Relaxed structures: Cmcm Pd3Te2(110) on P-3m1 BaMg2As2(0001)

2 cells of Pd3Te2(110) on 6 of BaMg2As2(0001), with [001] along [1-100]; the film is strained by +1.0% and −2.9% in the plane and +1.6% along its normal. The learned potential PET-MAD placed the film on the substrate, for up to three pairs of terminations. DFT then relaxed up to 6 Å on each side of the interface, with the rest of the substrate held and the rest of the film rigid, and the same atoms of each slab alone.

The interface (36 As, 18 Ba, 36 Mg, 48 Pd and 32 Te atoms), relaxed in r2SCAN+rVV10:
170
Lattice="0 7.7389 0 -13.4041 0 0 0 0 50.4" pbc="T T F"
Mg -11.175 1.292 7.019
Mg -6.707 1.292 7.019
Mg -2.239 1.292 7.019
Mg -8.941 5.161 7.019
Mg -4.473 5.161 7.019
Mg -0.004 5.161 7.019
As -8.939 2.58 7.595
As -4.471 2.58 7.595
As -0.003 2.58 7.595
As -11.173 6.449 7.595
As -6.705 6.449 7.595
As -2.237 6.449 7.595
Ba -13.402 0.005 9.793
Ba -8.934 0.005 9.793
Ba -4.466 0.005 9.793
Ba -11.168 3.874 9.793
Ba -6.7 3.874 9.793
Ba -2.232 3.874 9.793
As -11.17 1.29 11.899
As -6.702 1.29 11.899
As -2.234 1.29 11.899
As -8.936 5.159 11.899
As -4.468 5.159 11.899
As 0 5.159 11.899
Mg -8.936 2.58 12.697
Mg -4.468 2.58 12.697
Mg 0 2.58 12.697
Mg -11.17 6.449 12.697
Mg -6.702 6.449 12.697
Mg -2.234 6.449 12.697
Mg -11.17 1.29 14.594
Mg -6.702 1.29 14.594
Mg -2.234 1.29 14.594
Mg -8.936 5.159 14.594
Mg -4.468 5.159 14.594
Mg 0 5.159 14.594
As -8.936 2.58 15.393
As -4.468 2.58 15.393
As 0 2.58 15.393
As -11.17 6.449 15.393
As -6.702 6.449 15.393
As -2.234 6.449 15.393
Ba -8.936 0 17.51
Ba -4.468 0 17.51
Ba 0 0 17.51
Ba -11.17 3.869 17.51
Ba -6.702 3.869 17.51
Ba -2.234 3.869 17.51
As -11.17 1.29 19.627
As -6.702 1.29 19.627
As -2.234 1.29 19.627
As -8.936 5.159 19.627
As -4.468 5.159 19.627
As 0 5.159 19.627
Mg -8.936 2.58 20.426
Mg -4.468 2.58 20.426
Mg 0 2.58 20.426
Mg -11.17 6.449 20.426
Mg -6.702 6.449 20.426
Mg -2.234 6.449 20.426
Mg -11.17 1.29 22.323
Mg -6.702 1.29 22.323
Mg -2.234 1.29 22.323
Mg -8.936 5.159 22.323
Mg -4.468 5.159 22.323
Mg 0 5.159 22.323
As -8.936 2.58 23.121
As -4.468 2.58 23.121
As 0 2.58 23.121
As -11.17 6.449 23.121
As -6.702 6.449 23.121
As -2.234 6.449 23.121
Ba -11.141 3.821 25.15
Ba -2.243 3.844 25.143
Ba -8.924 0.009 25.233
Ba -0.001 0.001 25.155
Ba -4.503 0.058 25.221
Ba -6.663 3.965 25.57
As -13.381 5.116 27.138
As -2.25 1.222 27.239
As -11.194 1.326 27.304
As -4.11 5.328 27.319
As -9.213 5.043 27.357
As -6.738 1.246 27.481
Mg -11.213 6.58 28.032
Mg -0.119 2.271 28.105
Mg -1.934 6.52 28.279
Mg -9.031 2.507 28.48
Mg -3.599 3.043 28.538
Pd -5.193 7.29 28.479
Mg -7.861 6.807 28.661
Te -6.255 4.529 29.589
Pd -5.703 1.984 29.727
Te -12.908 4.565 29.694
Pd -2.896 0.851 29.816
Pd -11.437 2.01 29.788
Pd -10.198 4.773 29.831
Pd -3.788 5.418 29.897
Pd -12.111 6.97 30.499
Pd -9.505 0.249 30.581
Pd -1.809 3.428 30.685
Pd -8.22 2.766 31.135
Pd -1.388 6.198 31.053
Te -0.534 0.973 31.151
Te -6.977 0.333 31.332
Pd -8.041 5.642 31.254
Te -3.937 2.281 31.919
Te -10.595 2.265 32.311
Te -10.486 6.04 32.359
Te -3.777 6.164 32.388
Te -0.739 4.228 33.191
Te -7.333 4.178 33.306
Pd -13.043 6.68 33.436
Pd -6.29 6.657 33.544
Pd -13.06 1.783 33.621
Pd -6.351 1.752 33.57
Pd -4.735 4.138 33.913
Pd -11.545 4.192 34
Pd -10.624 0.305 34.242
Pd -3.904 0.442 34.161
Pd -9.129 2.773 34.757
Pd -2.427 2.773 34.757
Pd -9.129 5.597 34.756
Pd -2.427 5.597 34.756
Te -8.04 0.314 35.042
Te -1.338 0.314 35.042
Te -11.638 2.248 36.021
Te -4.936 2.248 36.021
Te -11.633 6.122 36.022
Te -4.931 6.122 36.022
Te -8.527 4.184 36.998
Te -1.825 4.184 36.998
Pd -7.437 1.722 37.285
Pd -0.735 1.722 37.285
Pd -7.436 6.641 37.282
Pd -0.734 6.641 37.282
Pd -12.658 4.183 37.771
Pd -5.957 4.183 37.771
Pd -11.755 0.315 38.045
Pd -5.053 0.315 38.045
Pd -10.282 2.773 38.542
Pd -3.58 2.773 38.542
Pd -10.28 5.596 38.544
Pd -3.578 5.596 38.544
Te -9.183 0.313 38.924
Te -2.481 0.313 38.924
Te -12.807 2.214 39.733
Te -6.105 2.214 39.733
Te -12.806 6.154 39.73
Te -6.104 6.154 39.73
Te -9.604 4.18 40.796
Te -2.902 4.18 40.796
Pd -8.608 1.715 41.291
Pd -1.906 1.715 41.291
Pd -8.61 6.644 41.294
Pd -1.908 6.644 41.294
Pd -7 4.183 41.464
Pd -0.298 4.183 41.464
Pd -12.855 0.313 41.869
Pd -6.153 0.313 41.869
Pd -11.329 2.706 42.14
Pd -4.627 2.706 42.14
Pd -11.328 5.661 42.135
Pd -4.626 5.661 42.135
Te -10.303 0.312 42.887
Te -3.601 0.312 42.887
Te -6.955 2.349 43.39
Te -0.253 2.349 43.39
Te -6.948 6.014 43.39
Te -0.246 6.014 43.39

The strained slab of Cmcm Pd3Te2(110) alone (48 Pd and 32 Te atoms), relaxed in r2SCAN+rVV10:
80
Lattice="0 7.7389 0 -13.4041 0 0 0 0 28" pbc="T T F"
Te -13.155 4.19 6.969
Te -6.453 4.189 6.969
Pd -12.184 1.849 7.861
Pd -5.482 1.85 7.862
Pd -12.184 6.53 7.861
Pd -5.482 6.53 7.861
Pd -10.68 4.19 8.106
Pd -3.978 4.19 8.106
Pd -9.849 0.321 8.279
Pd -3.147 0.321 8.279
Pd -8.2 2.799 8.608
Pd -1.498 2.799 8.608
Pd -8.2 5.581 8.607
Pd -1.498 5.581 8.607
Te -7.271 0.32 8.868
Te -0.569 0.321 8.868
Te -10.565 2.266 9.917
Te -3.863 2.266 9.917
Te -10.566 6.115 9.916
Te -3.864 6.115 9.916
Te -7.457 4.19 10.824
Te -0.755 4.19 10.824
Pd -13.082 1.743 11.133
Pd -6.38 1.743 11.134
Pd -13.081 6.638 11.135
Pd -6.379 6.638 11.135
Pd -11.563 4.191 11.633
Pd -4.861 4.191 11.634
Pd -10.622 0.321 11.895
Pd -3.92 0.321 11.895
Pd -9.16 2.779 12.388
Pd -2.458 2.779 12.388
Pd -9.159 5.603 12.387
Pd -2.457 5.603 12.387
Te -8.07 0.321 12.673
Te -1.368 0.321 12.673
Te -11.669 2.254 13.652
Te -4.967 2.254 13.652
Te -11.664 6.128 13.653
Te -4.962 6.128 13.653
Te -8.558 4.191 14.629
Te -1.856 4.191 14.629
Pd -7.468 1.729 14.916
Pd -0.766 1.729 14.916
Pd -7.467 6.647 14.913
Pd -0.765 6.647 14.913
Pd -12.689 4.19 15.402
Pd -5.987 4.19 15.402
Pd -11.786 0.322 15.676
Pd -5.084 0.322 15.676
Pd -10.312 2.779 16.173
Pd -3.611 2.779 16.173
Pd -10.311 5.602 16.175
Pd -3.609 5.602 16.175
Te -9.214 0.32 16.555
Te -2.512 0.32 16.555
Te -12.837 2.22 17.364
Te -6.135 2.22 17.364
Te -12.837 6.161 17.361
Te -6.135 6.161 17.361
Te -9.634 4.187 18.427
Te -2.932 4.187 18.427
Pd -8.639 1.722 18.922
Pd -1.937 1.722 18.922
Pd -8.641 6.651 18.925
Pd -1.939 6.651 18.925
Pd -7.03 4.189 19.095
Pd -0.328 4.189 19.095
Pd -12.886 0.319 19.5
Pd -6.184 0.319 19.5
Pd -11.36 2.712 19.771
Pd -4.658 2.712 19.771
Pd -11.358 5.667 19.766
Pd -4.656 5.667 19.766
Te -10.334 0.318 20.518
Te -3.632 0.318 20.518
Te -6.986 2.355 21.022
Te -0.283 2.355 21.022
Te -6.979 6.02 21.021
Te -0.277 6.02 21.021

The interface (36 As, 18 Ba, 36 Mg, 48 Pd and 32 Te atoms), relaxed in r2SCAN+rVV10:
170
Lattice="0 7.7389 0 -13.4041 0 0 0 0 50.4" pbc="T T F"
Mg -11.175 1.292 6.619
Mg -6.707 1.292 6.619
Mg -2.239 1.292 6.619
Mg -8.941 5.161 6.619
Mg -4.473 5.161 6.619
Mg -0.004 5.161 6.619
As -8.939 2.58 7.196
As -4.471 2.58 7.196
As -0.003 2.58 7.196
As -11.173 6.449 7.196
As -6.705 6.449 7.196
As -2.237 6.449 7.196
Ba -13.402 0.005 9.393
Ba -8.934 0.005 9.393
Ba -4.466 0.005 9.393
Ba -11.168 3.874 9.393
Ba -6.7 3.874 9.393
Ba -2.232 3.874 9.393
As -11.17 1.29 11.499
As -6.702 1.29 11.499
As -2.234 1.29 11.499
As -8.936 5.159 11.499
As -4.468 5.159 11.499
As 0 5.159 11.499
Mg -8.936 2.58 12.298
Mg -4.468 2.58 12.298
Mg 0 2.58 12.298
Mg -11.17 6.449 12.298
Mg -6.702 6.449 12.298
Mg -2.234 6.449 12.298
Mg -11.17 1.29 14.195
Mg -6.702 1.29 14.195
Mg -2.234 1.29 14.195
Mg -8.936 5.159 14.195
Mg -4.468 5.159 14.195
Mg 0 5.159 14.195
As -8.936 2.58 14.993
As -4.468 2.58 14.993
As 0 2.58 14.993
As -11.17 6.449 14.993
As -6.702 6.449 14.993
As -2.234 6.449 14.993
Ba -8.936 0 17.111
Ba -4.468 0 17.111
Ba 0 0 17.111
Ba -11.17 3.869 17.111
Ba -6.702 3.869 17.111
Ba -2.234 3.869 17.111
As -11.17 1.29 19.228
As -6.702 1.29 19.228
As -2.234 1.29 19.228
As -8.936 5.159 19.228
As -4.468 5.159 19.228
As 0 5.159 19.228
Mg -8.936 2.58 20.026
Mg -4.468 2.58 20.026
Mg 0 2.58 20.026
Mg -11.17 6.449 20.026
Mg -6.702 6.449 20.026
Mg -2.234 6.449 20.026
Mg -11.17 1.29 21.924
Mg -6.702 1.29 21.924
Mg -2.234 1.29 21.924
Mg -8.936 5.159 21.924
Mg -4.468 5.159 21.924
Mg 0 5.159 21.924
As -8.936 2.58 22.722
As -4.468 2.58 22.722
As 0 2.58 22.722
As -11.17 6.449 22.722
As -6.702 6.449 22.722
As -2.234 6.449 22.722
Ba -4.462 0.068 24.799
Ba -11.188 3.934 24.835
Ba -0.003 7.729 24.791
Ba -6.708 3.749 24.863
Ba -2.233 3.862 24.857
Ba -8.945 7.673 24.889
As -4.535 5.286 26.632
As -2.205 1.258 26.839
As -11.159 1.397 26.776
As -8.919 5.034 26.986
As -0.037 5.22 26.991
As -6.64 1.068 27.236
Mg 0 2.563 27.571
Mg -8.925 2.416 27.69
Mg -6.72 6.261 27.876
Mg -2.075 6.617 27.895
Mg -11.771 7.161 28.227
Mg -4.21 1.399 28.491
Te -4.007 4.625 29.092
Te -10.553 4.704 29.241
Pd -13.31 5.522 29.597
Pd -6.351 0.433 29.898
Te -7.481 2.898 30.057
Te -0.713 2.896 30.195
Pd -6.234 5.358 30.366
Pd -3.844 6.899 30.444
Pd -13.057 0.464 30.47
Pd -4.92 2.746 30.793
Pd -10.719 6.741 30.921
Pd -11.612 2.818 30.956
Pd -2.518 1.338 31.545
Pd -9.201 1.423 31.534
Te -1.419 6.594 31.52
Pd -9.228 4.24 31.611
Te -8.121 6.72 31.59
Pd -2.598 4.191 31.666
Te -4.973 0.695 32.438
Te -11.594 0.787 32.753
Te -11.725 4.709 32.913
Te -4.957 4.678 32.928
Te -8.489 2.771 33.749
Te -1.82 2.696 33.782
Pd -0.754 0.249 33.863
Pd -7.467 0.299 33.929
Pd -0.808 5.202 33.931
Pd -7.493 5.255 33.922
Pd -5.92 2.662 34.436
Pd -12.673 2.716 34.527
Pd -5.053 6.683 34.737
Pd -11.758 6.649 34.795
Pd -10.271 1.33 35.228
Pd -3.569 1.33 35.228
Pd -10.272 4.154 35.229
Pd -3.57 4.154 35.229
Te -9.182 6.612 35.513
Te -2.48 6.612 35.513
Te -12.776 0.805 36.493
Te -6.074 0.805 36.493
Te -12.781 4.679 36.492
Te -6.079 4.679 36.492
Te -9.67 2.742 37.469
Te -2.968 2.742 37.469
Pd -8.579 0.286 37.754
Pd -1.877 0.286 37.754
Pd -8.58 5.205 37.757
Pd -1.878 5.205 37.757
Pd -7.099 2.744 38.243
Pd -0.397 2.744 38.243
Pd -12.843 6.569 38.47
Pd -6.141 6.569 38.47
Pd -11.392 1.32 38.968
Pd -4.689 1.32 38.968
Pd -11.395 4.129 39.061
Pd -4.693 4.129 39.061
Te -10.301 6.608 39.357
Te -3.599 6.608 39.357
Te -7.172 0.732 40.116
Te -0.47 0.732 40.116
Te -7.273 4.687 40.297
Te -0.571 4.687 40.297
Te -10.591 2.619 41.264
Te -3.889 2.619 41.264
Pd -9.672 5.104 41.57
Pd -2.97 5.104 41.57
Pd -9.653 0.13 41.745
Pd -2.951 0.13 41.745
Pd -8.007 2.675 41.902
Pd -1.305 2.675 41.902
Pd -12.354 4.152 42.316
Pd -5.652 4.152 42.316
Pd -7.245 6.482 42.29
Pd -0.543 6.482 42.29
Pd -12.365 1.116 42.491
Pd -5.663 1.116 42.491
Te -11.411 6.44 43.266
Te -4.709 6.44 43.266
Te -7.963 0.814 43.797
Te -1.261 0.814 43.797

The strained slab of Cmcm Pd3Te2(110) alone (48 Pd and 32 Te atoms), relaxed in r2SCAN+rVV10:
80
Lattice="0 7.7389 0 -13.4041 0 0 0 0 28" pbc="T T F"
Te -10.973 4.712 6.741
Te -4.27 4.712 6.742
Te -7.571 2.614 7.219
Te -0.869 2.615 7.219
Pd -13.291 5.005 8.01
Pd -6.589 5.005 8.01
Pd -13.329 0.353 8.202
Pd -6.627 0.353 8.202
Pd -11.753 2.675 8.271
Pd -5.051 2.674 8.27
Pd -10.934 6.602 8.584
Pd -4.232 6.602 8.584
Pd -9.294 4.017 8.74
Pd -2.592 4.017 8.741
Pd -9.309 1.246 8.93
Pd -2.607 1.246 8.929
Te -8.36 6.503 9.225
Te -1.658 6.503 9.225
Te -11.694 0.835 10.204
Te -4.992 0.835 10.204
Te -11.815 4.676 10.417
Te -5.112 4.676 10.417
Te -8.632 2.787 11.123
Te -1.93 2.786 11.123
Pd -7.538 0.321 11.427
Pd -0.835 0.32 11.427
Pd -7.545 5.251 11.554
Pd -0.844 5.25 11.554
Pd -12.79 2.722 12.023
Pd -6.088 2.722 12.023
Pd -11.811 6.664 12.304
Pd -5.108 6.664 12.304
Pd -10.342 1.366 12.741
Pd -3.64 1.366 12.741
Pd -10.343 4.189 12.742
Pd -3.641 4.189 12.742
Te -9.254 6.648 13.027
Te -2.551 6.648 13.027
Te -12.847 0.84 14.007
Te -6.145 0.84 14.007
Te -12.852 4.714 14.006
Te -6.15 4.714 14.006
Te -9.741 2.778 14.982
Te -3.039 2.778 14.982
Pd -8.65 0.322 15.267
Pd -1.948 0.322 15.267
Pd -8.651 5.24 15.27
Pd -1.949 5.24 15.27
Pd -7.17 2.779 15.756
Pd -0.468 2.779 15.756
Pd -12.914 6.604 15.983
Pd -6.212 6.604 15.983
Pd -11.463 1.355 16.481
Pd -4.76 1.355 16.481
Pd -11.466 4.165 16.574
Pd -4.764 4.165 16.574
Te -10.372 6.644 16.87
Te -3.67 6.644 16.87
Te -7.243 0.767 17.629
Te -0.541 0.767 17.629
Te -7.344 4.722 17.81
Te -0.642 4.722 17.81
Te -10.662 2.654 18.777
Te -3.96 2.654 18.777
Pd -9.743 5.139 19.083
Pd -3.041 5.139 19.083
Pd -9.725 0.165 19.258
Pd -3.022 0.165 19.258
Pd -8.078 2.71 19.415
Pd -1.376 2.71 19.415
Pd -12.425 4.188 19.829
Pd -5.723 4.188 19.829
Pd -7.316 6.517 19.803
Pd -0.614 6.517 19.803
Pd -12.436 1.152 20.004
Pd -5.734 1.152 20.004
Te -11.482 6.476 20.78
Te -4.78 6.476 20.78
Te -8.034 0.849 21.31
Te -1.332 0.849 21.31

The interface (36 As, 18 Ba, 36 Mg, 48 Pd and 32 Te atoms), relaxed in r2SCAN+rVV10:
170
Lattice="0 7.7389 0 -13.4041 0 0 0 0 50.4" pbc="T T F"
Mg -11.175 1.292 6.557
Mg -6.707 1.292 6.557
Mg -2.239 1.292 6.557
Mg -8.941 5.161 6.557
Mg -4.473 5.161 6.557
Mg -0.004 5.161 6.557
As -8.939 2.58 7.134
As -4.471 2.58 7.134
As -0.003 2.58 7.134
As -11.173 6.449 7.134
As -6.705 6.449 7.134
As -2.237 6.449 7.134
Ba -13.402 0.005 9.331
Ba -8.934 0.005 9.331
Ba -4.466 0.005 9.331
Ba -11.168 3.874 9.331
Ba -6.7 3.874 9.331
Ba -2.232 3.874 9.331
As -11.17 1.29 11.437
As -6.702 1.29 11.437
As -2.234 1.29 11.437
As -8.936 5.159 11.437
As -4.468 5.159 11.437
As 0 5.159 11.437
Mg -8.936 2.58 12.236
Mg -4.468 2.58 12.236
Mg 0 2.58 12.236
Mg -11.17 6.449 12.236
Mg -6.702 6.449 12.236
Mg -2.234 6.449 12.236
Mg -11.17 1.29 14.133
Mg -6.702 1.29 14.133
Mg -2.234 1.29 14.133
Mg -8.936 5.159 14.133
Mg -4.468 5.159 14.133
Mg 0 5.159 14.133
As -8.936 2.58 14.931
As -4.468 2.58 14.931
As 0 2.58 14.931
As -11.17 6.449 14.931
As -6.702 6.449 14.931
As -2.234 6.449 14.931
Ba -8.936 0 17.049
Ba -4.468 0 17.049
Ba 0 0 17.049
Ba -11.17 3.869 17.049
Ba -6.702 3.869 17.049
Ba -2.234 3.869 17.049
As -11.17 1.29 19.166
As -6.702 1.29 19.166
As -2.234 1.29 19.166
As -8.936 5.159 19.166
As -4.468 5.159 19.166
As 0 5.159 19.166
Mg -8.936 2.58 19.965
Mg -4.468 2.58 19.965
Mg 0 2.58 19.965
Mg -11.17 6.449 19.965
Mg -6.702 6.449 19.965
Mg -2.234 6.449 19.965
Mg -11.17 1.29 21.862
Mg -6.702 1.29 21.862
Mg -2.234 1.29 21.862
Mg -8.936 5.159 21.862
Mg -4.468 5.159 21.862
Mg 0 5.159 21.862
As -8.936 2.58 22.66
As -4.468 2.58 22.66
As 0 2.58 22.66
As -11.17 6.449 22.66
As -6.702 6.449 22.66
As -2.234 6.449 22.66
Ba -2.24 3.876 24.743
Ba -4.501 7.727 24.744
Ba -11.166 3.887 24.798
Ba -6.732 3.87 24.813
Ba -13.402 7.731 24.756
Ba -8.926 7.735 24.825
As -2.232 1.293 26.697
As -6.716 1.263 26.848
As -0.082 5.166 26.872
As -11.197 1.341 27.015
As -8.902 5.205 26.951
As -4.515 5.195 27.002
Mg -4.472 2.421 27.564
Mg -11.262 6.286 27.65
Mg -2.203 6.545 27.634
Mg -0.139 2.624 27.655
Mg -8.813 2.647 27.76
Mg -6.754 6.525 28.017
Te -3.791 4.346 29.616
Te -10.623 0.409 29.69
Te -4.03 0.368 29.803
Te -10.706 4.247 29.914
Te -0.64 2.259 30.475
Te -7.47 2.455 30.454
Pd -6.235 4.892 30.642
Pd -6.439 7.708 30.78
Pd -12.96 7.526 30.907
Pd -13.05 4.654 31.138
Pd -4.914 2.408 31.334
Pd -11.536 2.237 31.476
Pd -10.597 6.176 31.708
Pd -3.973 6.184 31.673
Pd -2.492 0.999 31.948
Pd -2.356 3.787 32.046
Pd -9.04 0.832 32.076
Pd -9.156 3.651 32.162
Te -7.991 6.107 32.22
Te -1.364 6.268 32.343
Te -11.543 0.298 33.444
Te -4.855 4.194 33.405
Te -4.877 0.358 33.451
Te -11.597 4.164 33.497
Te -1.744 2.224 34.299
Te -8.415 2.256 34.34
Pd -7.375 4.73 34.546
Pd -7.371 7.513 34.515
Pd -0.696 4.702 34.56
Pd -0.651 7.51 34.657
Pd -12.57 2.253 35.12
Pd -5.868 2.253 35.12
Pd -11.667 6.124 35.394
Pd -4.965 6.124 35.394
Pd -10.184 0.843 35.872
Pd -3.482 0.843 35.872
Pd -10.183 3.667 35.871
Pd -3.481 3.667 35.871
Te -9.095 6.123 36.157
Te -2.393 6.123 36.157
Te -12.693 0.318 37.136
Te -5.991 0.318 37.136
Te -12.688 4.192 37.137
Te -5.986 4.192 37.137
Te -9.582 2.254 38.113
Te -2.88 2.254 38.113
Pd -8.491 4.71 38.397
Pd -1.789 4.71 38.397
Pd -8.492 7.531 38.4
Pd -1.79 7.531 38.4
Pd -7.023 2.252 38.926
Pd -0.321 2.252 38.926
Pd -12.791 6.122 39.159
Pd -6.088 6.122 39.159
Pd -11.3 0.848 39.645
Pd -4.598 0.848 39.645
Pd -11.3 3.655 39.649
Pd -4.598 3.655 39.649
Te -10.224 6.12 39.938
Te -3.521 6.12 39.938
Te -7.165 0.273 40.89
Te -0.463 0.273 40.89
Te -7.167 4.228 40.889
Te -0.465 4.228 40.889
Te -10.418 2.245 41.895
Te -3.716 2.245 41.895
Pd -9.509 4.735 42.176
Pd -2.807 4.735 42.176
Pd -9.505 7.498 42.179
Pd -2.803 7.498 42.179
Pd -7.843 2.248 42.468
Pd -1.141 2.248 42.468
Pd -7.068 6.116 42.737
Pd -0.366 6.116 42.737
Pd -12.212 0.702 42.879
Pd -5.51 0.702 42.879
Pd -12.212 3.784 42.875
Pd -5.51 3.784 42.875
Te -11.284 6.113 43.814
Te -4.582 6.113 43.814

The strained slab of Cmcm Pd3Te2(110) alone (48 Pd and 32 Te atoms), relaxed in r2SCAN+rVV10:
80
Lattice="0 7.7389 0 -13.4041 0 0 0 0 28" pbc="T T F"
Te -10.735 0.241 7.018
Te -4.033 0.241 7.017
Te -10.734 4.261 7.018
Te -4.032 4.261 7.017
Te -7.454 2.251 7.53
Te -0.752 2.251 7.53
Pd -13.078 4.629 8.252
Pd -6.376 4.629 8.251
Pd -13.078 7.613 8.252
Pd -6.376 7.613 8.252
Pd -11.611 2.251 8.477
Pd -4.909 2.251 8.478
Pd -10.715 6.121 8.893
Pd -4.013 6.121 8.893
Pd -9.132 0.856 9.138
Pd -2.43 0.856 9.138
Pd -9.132 3.646 9.138
Pd -2.43 3.645 9.138
Te -8.125 6.12 9.549
Te -1.423 6.12 9.549
Te -11.635 0.337 10.663
Te -4.933 0.337 10.663
Te -11.636 4.164 10.663
Te -4.934 4.164 10.662
Te -8.503 2.251 11.462
Te -1.801 2.251 11.462
Pd -7.427 4.725 11.796
Pd -0.725 4.725 11.796
Pd -7.428 7.515 11.794
Pd -0.726 7.515 11.794
Pd -12.639 2.25 12.331
Pd -5.937 2.25 12.331
Pd -11.736 6.121 12.605
Pd -5.034 6.121 12.605
Pd -10.253 0.84 13.083
Pd -3.551 0.84 13.083
Pd -10.253 3.663 13.082
Pd -3.551 3.663 13.082
Te -9.164 6.12 13.368
Te -2.462 6.12 13.368
Te -12.762 0.315 14.347
Te -6.06 0.315 14.347
Te -12.757 4.189 14.348
Te -6.055 4.189 14.348
Te -9.651 2.251 15.323
Te -2.949 2.251 15.323
Pd -8.56 4.707 15.608
Pd -1.859 4.707 15.608
Pd -8.561 7.528 15.611
Pd -1.859 7.528 15.611
Pd -7.092 2.249 16.137
Pd -0.39 2.249 16.137
Pd -12.86 6.119 16.369
Pd -6.158 6.119 16.369
Pd -11.369 0.845 16.856
Pd -4.667 0.845 16.856
Pd -11.369 3.652 16.86
Pd -4.667 3.652 16.86
Te -10.293 6.117 17.149
Te -3.591 6.117 17.149
Te -7.234 0.27 18.101
Te -0.532 0.27 18.101
Te -7.236 4.225 18.1
Te -0.534 4.225 18.1
Te -10.487 2.242 19.105
Te -3.785 2.242 19.105
Pd -9.578 4.732 19.387
Pd -2.876 4.732 19.387
Pd -9.574 7.495 19.39
Pd -2.872 7.495 19.39
Pd -7.913 2.245 19.679
Pd -1.211 2.245 19.679
Pd -7.137 6.113 19.948
Pd -0.435 6.113 19.948
Pd -12.281 0.699 20.09
Pd -5.579 0.699 20.09
Pd -12.282 3.781 20.085
Pd -5.58 3.781 20.085
Te -11.354 6.109 21.025
Te -4.652 6.109 21.025
